Relaxed structures from a DFT study of an ordered monolayer of the thiol C11H24S (R-SH → RS* + H*, R = undecyl, H* on a surface anion) on bare anatase TiO2(101)

They can include metastable forms, forms that only their symmetry keeps from distorting, and reference structures, such as a clean host or a free molecule. Many lattices were held, and may come from another functional. Learned potentials proposed many of the starting structures, and made any amorphous part.

A slab (22 C, 48 H, 32 O, 2 S and 16 Ti atoms), relaxed in rev-vdW-DF2 with the first 12 atoms held:
120
Lattice="1.8875 5.1237 0 -7.5501 0 0 0 0 48" pbc="T T F"
O -3.777 1.525 1
O -0.002 1.525 1
O -5.664 3.627 1.66
O -1.889 3.627 1.66
Ti -3.776 3.12 1.879
Ti -0.001 3.12 1.879
Ti -3.777 0.345 2.408
Ti -0.002 0.345 2.408
O -3.777 5.083 2.402
O -0.002 5.083 2.402
O -3.776 2.171 3.378
O -0.001 2.171 3.378
O -5.666 5.035 4.482
O -1.89 5.037 4.475
Ti -3.777 1.658 5.332
Ti -0.005 1.651 5.318
O -5.667 2.072 5.394
O -1.888 2.071 5.393
O -3.778 3.566 5.979
O -0.003 3.568 5.982
Ti -5.667 3.927 6.079
Ti -1.889 3.943 6.056
O -3.782 0.632 6.887
O 0.005 0.633 6.889
O -5.666 3.552 8.05
O -1.899 3.551 8.025
Ti -3.777 0.225 8.846
Ti -0.004 0.229 8.803
O -5.667 0.627 8.941
O -1.888 0.616 8.924
O -3.782 2.101 9.54
O -0.003 2.114 9.52
Ti -1.89 2.499 9.611
Ti -5.67 2.467 9.685
O -5.637 4.324 10.428
O -1.896 4.297 10.414
O -1.888 2.089 11.547
O -5.702 2.135 11.63
Ti -5.688 3.968 12.308
Ti -1.865 3.906 12.41
O 0.008 4.298 12.463
O -3.768 4.351 12.5
O -3.756 0.67 13.133
O -0.013 0.674 13.154
Ti -1.877 1.147 13.152
Ti -5.639 1.008 13.272
O -1.876 2.822 13.924
O -5.587 2.88 14.006
H -5.184 3.361 14.771
S -5.681 0.117 15.577
H -1.379 4.753 15.568
S -1.987 0.114 15.672
H 0.379 1.965 16.039
H -3.323 2.074 16.036
H -1.647 2.303 16.538
C -6.309 1.525 16.568
C -2.498 1.607 16.596
H -5.524 2.301 16.582
H 0.041 0.448 18.019
H -3.726 0.592 18.049
C -6.679 1.178 18.009
C -2.886 1.312 18.037
H -0.363 2.941 18.268
H -4.136 3.068 18.251
H -5.826 0.682 18.508
H -2.047 0.821 18.561
H -6.228 3.174 18.704
H -2.455 3.328 18.697
C 0.487 2.45 18.776
C -3.282 2.595 18.771
C -3.628 2.371 20.241
H -0.678 1.509 20.348
H -4.45 1.634 20.319
C 0.146 2.241 20.252
H -1.122 3.986 20.435
H -4.904 4.104 20.454
H -6.54 1.789 20.774
H -2.766 1.912 20.76
H 0.57 4.285 20.822
H -3.214 4.405 20.849
C -0.245 3.547 20.949
C -4.026 3.659 20.959
C -0.553 3.393 22.438
C -4.333 3.465 22.443
H -7.521 0.057 22.647
H -1.36 2.646 22.571
H -5.137 2.713 22.555
H -1.849 5.121 22.602
H -3.449 3.034 22.949
H -2.046 0.331 22.973
H -5.832 0.391 23.019
H 0.328 2.972 22.957
C -0.961 4.704 23.113
C -4.743 4.758 23.147
C -5.031 4.577 24.637
C -1.255 4.554 24.606
H -2.054 3.8 24.745
H -4.439 1.154 24.766
H -0.67 1.17 24.824
H -5.827 3.817 24.764
H -0.365 4.14 25.117
H -4.139 4.157 25.137
H -6.536 1.503 25.216
H -2.755 1.489 25.157
C -3.557 0.736 25.285
C 0.214 0.747 25.336
C -3.873 0.579 26.774
C -0.099 0.569 26.822
H -5.165 2.329 26.919
H -2.784 4.948 26.892
H 0.992 4.935 26.932
H -1.385 2.323 26.977
H -6.768 0.152 27.341
H -2.992 0.166 27.297
C -4.3 1.888 27.437
H -3.489 2.633 27.407
C -0.528 1.87 27.5
H 0.287 2.612 27.492
H -4.577 1.74 28.492
H -0.821 1.709 28.549

A slab (22 C, 48 H, 32 O, 2 S and 16 Ti atoms), relaxed in rev-vdW-DF2 with the first 12 atoms held:
120
Lattice="1.8875 5.1237 0 -7.5501 0 0 0 0 48" pbc="T T F"
O -3.777 1.525 1
O -0.002 1.525 1
O -5.664 3.627 1.66
O -1.889 3.627 1.66
Ti -3.776 3.12 1.879
Ti -0.001 3.12 1.879
Ti -3.777 0.345 2.408
Ti -0.002 0.345 2.408
O -3.777 5.083 2.402
O -0.002 5.083 2.402
O -3.776 2.171 3.378
O -0.001 2.171 3.378
O -5.665 5.037 4.476
O -1.892 5.035 4.482
Ti -3.78 1.651 5.318
Ti -0.002 1.655 5.334
O -5.663 2.072 5.392
O -1.892 2.072 5.393
O -3.778 3.569 5.983
O -0.003 3.567 5.98
Ti -5.664 3.943 6.059
Ti -1.891 3.929 6.076
O -3.77 0.632 6.888
O -0.006 0.632 6.889
O -5.674 3.55 8.027
O -1.89 3.551 8.051
Ti -3.781 0.227 8.803
Ti -0.003 0.217 8.852
O -5.664 0.612 8.927
O -1.893 0.627 8.937
O -3.778 2.113 9.519
O -0.008 2.098 9.544
Ti -5.666 2.494 9.617
Ti -1.894 2.464 9.678
O -5.679 4.294 10.419
O -1.857 4.321 10.427
O -5.656 2.08 11.546
O -1.931 2.128 11.632
Ti -1.912 3.958 12.302
Ti -5.641 3.892 12.426
O -3.768 4.282 12.46
O 0.003 4.34 12.511
O 0.016 0.658 13.139
Ti -5.66 1.13 13.149
O -3.79 0.665 13.159
Ti -1.873 1 13.272
O -5.674 2.8 13.923
O -1.807 2.878 14.009
H -1.31 3.306 14.746
S -5.782 0.062 15.644
S -1.89 0.174 15.608
H -4.43 0.057 15.865
H 0.438 1.949 16.097
H -3.322 2.076 16.108
H -5.431 2.308 16.48
C -6.222 1.555 16.611
C -2.456 1.607 16.602
H -1.648 2.362 16.598
H -7.343 0.516 18.127
H -3.593 0.505 18.088
C -6.53 1.264 18.074
C -2.781 1.256 18.052
H -4.047 2.99 18.325
H -0.244 3.01 18.293
H -1.906 0.778 18.528
H -5.655 0.807 18.569
H -6.117 3.281 18.744
C -3.184 2.514 18.827
C 0.613 2.542 18.814
H -2.363 3.255 18.759
C -3.516 2.276 20.3
C 0.263 2.316 20.284
H -4.327 1.527 20.383
H -0.551 1.57 20.359
H -4.811 3.995 20.509
H -1.036 4.035 20.489
H -2.643 1.829 20.813
H -6.423 1.868 20.808
H -3.126 4.315 20.905
H 0.649 4.357 20.892
C -3.929 3.562 21.018
C -0.155 3.602 20.999
C -4.237 3.378 22.503
C -0.466 3.409 22.484
H -5.033 2.617 22.623
H -1.263 2.648 22.595
H -5.556 5.085 22.683
H -1.783 5.114 22.681
H -3.351 2.962 23.017
H 0.42 2.987 22.995
H -5.759 0.313 23.063
H -1.986 0.338 23.062
C -4.664 4.674 23.193
C -0.892 4.698 23.186
C -4.961 4.507 24.683
C -1.185 4.516 24.675
H -0.606 1.098 24.847
H -5.754 3.746 24.814
H -1.977 3.751 24.799
H -4.384 1.102 24.858
H -6.476 1.44 25.247
H -4.07 4.096 25.192
H -0.293 4.101 25.178
H -2.704 1.444 25.258
C -7.273 0.682 25.368
C -3.499 0.683 25.373
C -3.818 0.503 26.859
C -0.045 0.518 26.855
H -5.118 2.246 27.013
H -1.344 2.264 26.989
H -2.724 4.864 26.965
H 1.048 4.882 26.967
H -6.715 0.109 27.382
H -2.937 0.09 27.38
C -4.258 1.801 27.535
C -0.484 1.824 27.516
H -3.448 2.548 27.528
H 0.326 2.571 27.5
H -4.549 1.637 28.585
H -0.774 1.672 28.568

A slab (22 C, 48 H, 32 O, 2 S and 16 Ti atoms), relaxed in rev-vdW-DF2 with the first 12 atoms held:
120
Lattice="1.8875 5.1237 0 -7.5501 0 0 0 0 48" pbc="T T F"
O -3.777 1.525 1
O -0.002 1.525 1
O -5.664 3.627 1.66
O -1.889 3.627 1.66
Ti -3.776 3.12 1.879
Ti -0.001 3.12 1.879
Ti -3.777 0.345 2.408
Ti -0.002 0.345 2.408
O -3.777 5.083 2.402
O -0.002 5.083 2.402
O -3.776 2.171 3.378
O -0.001 2.171 3.378
O -5.662 5.034 4.482
O -1.891 5.035 4.475
Ti 0 1.637 5.329
Ti -3.782 1.667 5.32
O -5.665 2.067 5.399
O -1.89 2.07 5.389
O -3.777 3.564 5.982
O -0.002 3.568 5.981
Ti -1.883 3.933 6.046
Ti -5.67 3.934 6.093
O -3.775 0.63 6.883
O -0.009 0.631 6.894
O -5.664 3.546 8.043
O -1.888 3.548 8.033
Ti 0.002 0.192 8.849
Ti -3.793 0.25 8.798
O -5.669 0.612 8.931
O -1.893 0.617 8.936
O -3.778 2.1 9.527
O -0.005 2.103 9.537
Ti -1.88 2.476 9.6
Ti -5.673 2.474 9.703
O -5.67 4.296 10.434
O -1.912 4.314 10.414
O -5.662 2.079 11.595
O -1.886 2.122 11.588
Ti -1.955 4.006 12.292
Ti -5.667 3.855 12.428
O -3.797 4.294 12.507
O -0.017 4.333 12.461
Ti -1.869 1.039 13.099
O -3.786 0.65 13.156
O -0.023 0.669 13.151
Ti -5.691 1.099 13.352
O -5.709 2.827 13.973
O -1.915 2.84 13.964
H -2.233 3.248 14.795
S -1.871 0.047 15.622
S -5.727 0.17 15.644
H 1.402 5.116 15.758
H -3.105 1.975 16.204
H 0.772 2.263 16.203
H -1.379 2.211 16.58
H -5.071 2.314 16.602
C -2.222 1.508 16.671
C -5.968 1.676 16.666
C -2.533 1.198 18.132
C -6.306 1.356 18.116
H -3.38 0.49 18.179
H -7.16 0.654 18.151
H -3.709 3.001 18.366
H 0.065 3.147 18.382
H -1.674 0.695 18.611
H -5.464 0.828 18.6
H -2.019 3.188 18.818
H -5.796 3.334 18.835
C -2.876 2.49 18.885
C 0.902 2.63 18.891
H -4.086 1.57 20.428
H -0.304 1.671 20.411
C -3.24 2.282 20.356
C 0.538 2.389 20.354
H -4.459 4.061 20.539
H -0.692 4.152 20.572
H -2.398 1.799 20.885
H -6.168 1.898 20.874
H -2.77 4.302 20.974
H 0.997 4.398 21.011
C -3.609 3.587 21.065
C 0.162 3.675 21.089
C -3.96 3.411 22.544
H -4.79 2.684 22.639
H -1.013 2.733 22.641
C -0.187 3.465 22.561
H -7.099 0.046 22.713
H -3.332 0.09 22.76
H -5.411 0.325 23.134
H -3.103 2.954 23.075
H 0.672 3.002 23.082
H -1.644 0.369 23.184
C -4.349 4.718 23.237
C -0.58 4.757 23.277
C -4.685 4.544 24.719
H -5.507 3.809 24.821
H -1.736 3.822 24.846
C -0.915 4.56 24.755
H -4.062 1.184 24.943
H -0.28 1.173 24.886
H -3.82 4.096 25.243
H -6.147 1.456 25.323
H -0.049 4.105 25.271
C -6.97 0.722 25.416
H -2.378 1.465 25.376
C -3.2 0.729 25.466
C -7.325 0.541 26.893
C -3.55 0.535 26.943
H -1.028 2.319 27.044
H -2.478 4.918 27.022
H 1.295 4.926 26.976
H -4.8 2.314 27.1
H -6.467 0.096 27.428
H -2.689 0.09 27.472
C -3.965 1.834 27.633
C -0.189 1.844 27.575
H 0.641 2.569 27.588
H -3.133 2.557 27.657
H -0.501 1.678 28.618
H -4.284 1.66 28.673

A slab (22 C, 48 H, 48 O, 2 S and 24 Ti atoms), relaxed in rev-vdW-DF2 with the first 18 atoms held:
144
Lattice="-9.4376 5.1237 0 -1.8875 -5.1237 0 0 0 48" pbc="T T F"
O -1.889 -3.598 1
O -7.552 1.525 1
O -3.777 1.525 1
O -7.552 -1.496 1.66
O -3.777 -1.496 1.66
O -9.44 3.627 1.66
Ti -5.664 -2.004 1.878
Ti -1.889 -2.004 1.878
Ti -7.551 3.12 1.878
Ti -1.89 -4.779 2.408
O -9.439 -0.04 2.402
O -5.664 -0.04 2.402
O -1.889 -0.04 2.402
Ti -7.552 0.345 2.408
Ti -3.777 0.345 2.408
O -5.664 -2.953 3.378
O -1.889 -2.953 3.378
O -7.552 2.171 3.378
O -7.553 -0.091 4.479
O -3.775 -0.088 4.468
O -9.44 5.029 4.482
Ti -1.887 -3.479 5.322
Ti -7.549 1.653 5.338
Ti -3.777 1.665 5.336
O -3.773 -3.055 5.39
O -9.44 2.065 5.395
O -5.664 2.068 5.396
O -5.664 -1.559 5.981
O -1.887 -1.561 5.983
Ti -3.773 -1.175 6.031
O -7.552 3.561 5.983
Ti -7.556 -1.178 6.056
Ti -9.443 3.927 6.077
O -1.876 -4.503 6.89
O -7.558 0.621 6.894
O -3.773 0.624 6.881
O -7.564 -1.594 8.033
O -3.776 -1.582 8.006
O -9.43 3.528 8.054
Ti -1.884 -4.931 8.811
Ti -7.547 0.197 8.864
Ti -3.774 0.218 8.851
O -5.664 0.596 8.921
O -1.88 0.598 8.91
O -9.437 0.598 8.957
O -5.66 -3.037 9.507
O -1.885 -3.031 9.51
Ti -3.763 -2.631 9.55
O -7.554 2.074 9.569
Ti -5.666 2.479 9.614
Ti -9.445 2.442 9.695
O -7.539 -0.865 10.428
O -3.761 -0.857 10.412
O -9.424 4.296 10.432
O -3.774 -3.085 11.506
O -5.638 2.026 11.566
O -9.495 2.097 11.645
Ti -9.439 3.906 12.322
Ti -7.528 -1.272 12.448
Ti -3.766 -1.243 12.435
O -9.424 -0.797 12.446
O -5.65 -0.86 12.457
O -1.876 -0.871 12.473
Ti -3.766 -4.013 13.029
O -1.91 -4.502 13.228
O -3.743 0.584 13.241
Ti -5.656 1.074 13.157
O -7.534 0.591 13.256
Ti -9.427 0.959 13.334
O -3.777 -2.399 13.913
O -5.67 2.748 13.937
O -9.29 2.854 14.012
H -8.715 3.261 14.714
H -4.346 -0.645 15.468
S -9.515 0.104 15.591
H -2.461 -4.574 15.674
S -5.56 -0.07 15.652
H -1.515 -2.306 16.037
H -4.626 2.142 16.008
C -11.062 0.684 16.385
H -7.101 2.062 16.646
C -5.054 1.372 16.666
C -1.575 -3 16.896
H -3.713 -2.712 17.163
H -11.237 -0.005 17.229
H -4.289 1.032 17.378
C -6.297 1.882 17.384
H -7.694 -1.144 17.451
H -10.086 2.262 17.485
H -2.58 -0.501 17.641
C -2.787 -2.657 17.77
H -6.671 1.093 18.063
C -6.042 3.17 18.162
C -2.683 -1.277 18.426
H -8.157 3.538 18.361
H -2.891 -3.421 18.565
H -4.8 -0.929 18.74
H -7.044 -2.074 18.815
H -8.926 0.581 18.861
H -1.746 -1.23 19.017
C -7.254 3.56 19.005
C -3.866 -0.938 19.337
H -3.534 1.209 19.341
C -9.024 -0.187 19.653
H -7.424 2.794 19.787
H -11.147 0.098 19.952
H -3.994 -1.747 20.082
C -3.711 0.396 20.071
H -8.09 -0.137 20.248
H -5.83 0.768 20.325
H -10.007 2.3 20.443
C -10.214 0.148 20.551
H -2.8 0.36 20.7
H -6.562 -2.214 20.895
C -4.913 0.758 20.947
C -10.12 1.517 21.22
H -8.429 4.49 21.329
H -2.81 -3.332 21.475
H -5.067 -0.036 21.702
C -4.765 2.108 21.652
H -9.199 1.563 21.835
H -1.677 -1.134 21.997
H -6.875 2.4 22.045
C -1.893 -3.284 22.095
H -5.702 -3.003 22.219
H -7.591 -0.537 22.477
C -5.917 2.439 22.601
C -1.815 -1.915 22.77
H -2.006 -4.069 22.868
H -3.946 -1.643 22.966
C -7.664 -1.312 23.262
H -0.911 -1.872 23.41
H -5.986 1.658 23.384
H -2.852 0.585 23.493
C -3.049 -1.582 23.61
H -7.896 4.124 23.672
H -6.707 -1.273 23.817
C -8.819 -0.979 24.206
C -2.978 -0.2 24.256
H -3.18 -2.355 24.389
H -8.706 0.023 24.65
H -3.89 0.032 24.829
H -2.121 -0.127 24.947
H -6.992 3.415 25.03
